Relaxed surfaces of ScCo3C (Pm-3m)

Miller indices refer to the conventional cell with roughly a = 3.8 Å. A slab's termination, or an adsorbate's site, needn't be the most stable one. Unless it was free, the lattice is the bulk crystal's, which may come from another functional.

A (100) slab (3 C, 9 Co and 3 Sc atoms, net moment 9.8 μB), relaxed in r2SCAN with the first 5 atoms held:
15
Lattice="3.8323 0 0 0 3.8323 0 0 0 24.4808" pbc="T T F"
Sc 0 0 11.282
Co 1.916 1.916 11.282
Co 1.916 0 13.198
Co 0 1.916 13.198
C 1.916 1.916 13.198
Sc 0 0 7.314
Co 1.916 1.916 7.568
Co 1.916 0 9.355
Co 0 1.916 9.355
C 1.916 1.916 9.389
Sc 0 0 15.116
Co 1.916 1.916 15.127
Co 1.916 0 16.957
Co 0 1.916 16.957
C 1.916 1.916 17.063

A (111) slab (10 C, 30 Co and 10 Sc atoms, net moment 28.9 μB), relaxed in r2SCAN:
50
Lattice="5.4197 0 0 0 9.3872 0 0 0 25.963" pbc="T T F"
C 0 0.137 7.816
Sc 2.71 7.783 8.402
Sc 0 2.989 8.467
Co 2.71 3.125 8.646
Co 1.383 5.39 8.639
Co 4.037 5.39 8.639
Co 1.437 0.664 8.705
Co 3.983 0.664 8.705
Co 0 7.908 8.664
C 0 6.226 9.549
C 2.71 1.622 9.712
Co 1.353 7.043 10.707
Co 4.067 7.043 10.707
Co 1.327 2.361 10.797
Co 4.093 2.361 10.797
Co 0 4.679 10.755
Sc 2.71 4.693 10.758
Co 2.71 9.35 10.782
Sc 0 9.383 10.797
C 2.71 7.778 11.846
C 0 3.161 11.926
Co 0 1.565 12.981
Sc 2.71 1.565 12.981
Co 1.37 3.93 13
Co 4.05 3.93 13
Sc 0 6.258 12.981
Co 2.71 6.258 12.981
Co 1.37 8.586 12.963
Co 4.05 8.586 12.963
C 0 9.355 14.037
C 2.71 4.738 14.117
Co 1.327 0.768 15.166
Co 4.093 0.768 15.166
Sc 0 3.134 15.166
Co 2.71 3.167 15.181
Co 0 7.837 15.208
Sc 2.71 7.824 15.205
Co 1.353 5.473 15.256
Co 4.067 5.473 15.256
C 2.71 1.507 16.251
C 0 6.291 16.414
Co 2.71 0.004 17.317
Co 1.437 2.465 17.258
Co 3.983 2.465 17.258
Co 0 4.609 17.299
Co 1.383 7.126 17.324
Co 4.037 7.126 17.324
Sc 0 0.14 17.496
Sc 2.71 4.733 17.561
C 0 2.992 18.147

A (110) slab (8 C, 24 Co and 8 Sc atoms, net moment 25.9 μB), relaxed in r2SCAN:
40
Lattice="5.4197 0 0 0 7.6646 0 0 0 25.7394" pbc="T T F"
Co 1.246 5.748 7.621
Co 4.173 5.748 7.621
Sc 0 0.133 8.792
C 2.71 1.916 8.809
Sc 0 3.699 8.792
C 2.71 5.748 8.787
Co 2.71 0.044 8.923
Co 2.71 3.789 8.923
Co 1.305 5.748 10.134
Co 4.115 5.748 10.134
Co 1.374 1.916 10.183
Co 4.046 1.916 10.183
Co 0 0.005 11.458
C 0 1.916 11.518
Co 0 3.827 11.458
Sc 2.71 3.842 11.517
C 0 5.748 11.537
Sc 2.71 7.655 11.517
Co 1.362 1.916 12.856
Co 4.058 1.916 12.856
Co 1.348 5.748 12.883
Co 4.072 5.748 12.883
Sc 0 0.009 14.222
C 2.71 1.916 14.203
Sc 0 3.823 14.222
C 2.71 5.748 14.222
Co 2.71 3.837 14.281
Co 2.71 7.659 14.281
Co 1.405 1.916 15.606
Co 4.015 1.916 15.606
Co 1.336 5.748 15.557
Co 4.083 5.748 15.557
Co 0 3.876 16.816
Co 0 7.621 16.816
Sc 2.71 3.966 16.947
C 0 5.748 16.93
Sc 2.71 7.531 16.947
C 0 1.916 16.952
Co 1.463 1.916 18.119
Co 3.956 1.916 18.119

A (211) slab (7 C, 21 Co and 7 Sc atoms, net moment 22 μB), relaxed in r2SCAN with the first 12 atoms held:
35
Lattice="5.4197 0 0 0 6.6378 0 0 0 25.8518" pbc="T T F"
Co 1.355 4.425 11.361
Co 4.065 4.425 11.361
Co 0 0 12.144
Sc 2.71 0 12.144
C 2.71 3.319 12.144
Co 1.355 2.213 12.926
Co 4.065 2.213 12.926
C 0 1.106 13.708
Sc 0 4.425 13.708
Co 2.71 4.425 13.708
Co 1.355 0 14.49
Co 4.065 0 14.49
Co 2.71 0.237 7.486
Sc 0 6.336 7.556
Co 1.194 2.191 8.318
Co 4.225 2.191 8.318
Sc 2.71 4.428 8.846
C 2.71 1.24 9.005
Co 0 4.305 9.118
Co 1.388 6.597 9.783
Co 4.032 6.597 9.783
C 0 5.538 10.547
Sc 0 2.167 10.616
Co 2.71 2.197 10.622
Sc 2.71 2.229 15.216
Co 0 2.174 15.292
C 2.71 5.5 15.252
Co 1.347 4.442 16.023
Co 4.072 4.442 16.023
Co 2.71 0.082 16.695
C 0 3.482 16.904
Sc 0 6.546 17.009
Co 1.294 2.191 17.417
Co 4.126 2.191 17.417
C 2.71 1.262 18.009

A (100) slab (12 C, 36 Co and 12 Sc atoms, net moment 37.1 μB), relaxed in r2SCAN:
60
Lattice="3.8323 0 0 0 15.3293 0 0 0 26.397" pbc="T T F"
Sc 0 11.804 7.371
Co 1.916 9.859 7.556
Sc 0 0.089 7.672
Co 1.916 13.585 7.656
C 1.916 1.892 9.24
C 1.916 5.637 9.285
Co 1.916 7.527 9.349
Co 0 9.602 9.253
Co 1.916 3.755 9.444
Co 0 5.594 9.406
C 1.916 9.443 9.358
Co 1.916 11.475 9.35
Co 1.916 0.035 9.507
Co 0 1.934 9.453
C 1.916 13.394 9.468
Co 0 13.46 9.45
Co 1.916 5.696 11.23
Sc 0 7.636 11.202
Co 1.916 1.918 11.289
Sc 0 3.792 11.319
Co 1.916 9.555 11.253
Sc 0 11.469 11.27
Sc 0 0.023 11.354
Co 1.916 13.41 11.353
C 1.916 5.725 13.139
Co 1.916 7.641 13.131
Co 0 1.89 13.244
C 1.916 1.891 13.21
Co 1.916 3.809 13.228
Co 0 5.736 13.173
Co 0 9.555 13.153
C 1.916 9.556 13.187
Co 1.916 11.473 13.169
Co 0 13.401 13.224
C 1.916 13.39 13.258
Co 1.916 15.305 13.266
Co 1.916 5.745 15.043
Sc 0 7.688 15.043
Co 1.916 1.891 15.144
Sc 0 3.804 15.127
Co 1.916 9.582 15.108
Sc 0 11.457 15.078
Co 1.916 13.361 15.167
Sc 0 15.301 15.194
C 1.916 5.729 16.929
Co 0 5.796 16.947
Co 1.916 7.699 16.89
Co 0 9.599 16.944
C 1.916 1.779 17.039
Co 1.916 3.81 17.047
Co 1.916 11.42 16.953
Co 0 13.259 16.991
Co 1.916 15.192 17.048
Co 0 1.938 17.144
C 1.916 13.301 17.112
C 1.916 9.557 17.157
Co 1.916 5.92 18.741
Sc 0 7.754 18.725
Co 1.916 2.195 18.841
Sc 0 4.139 19.026
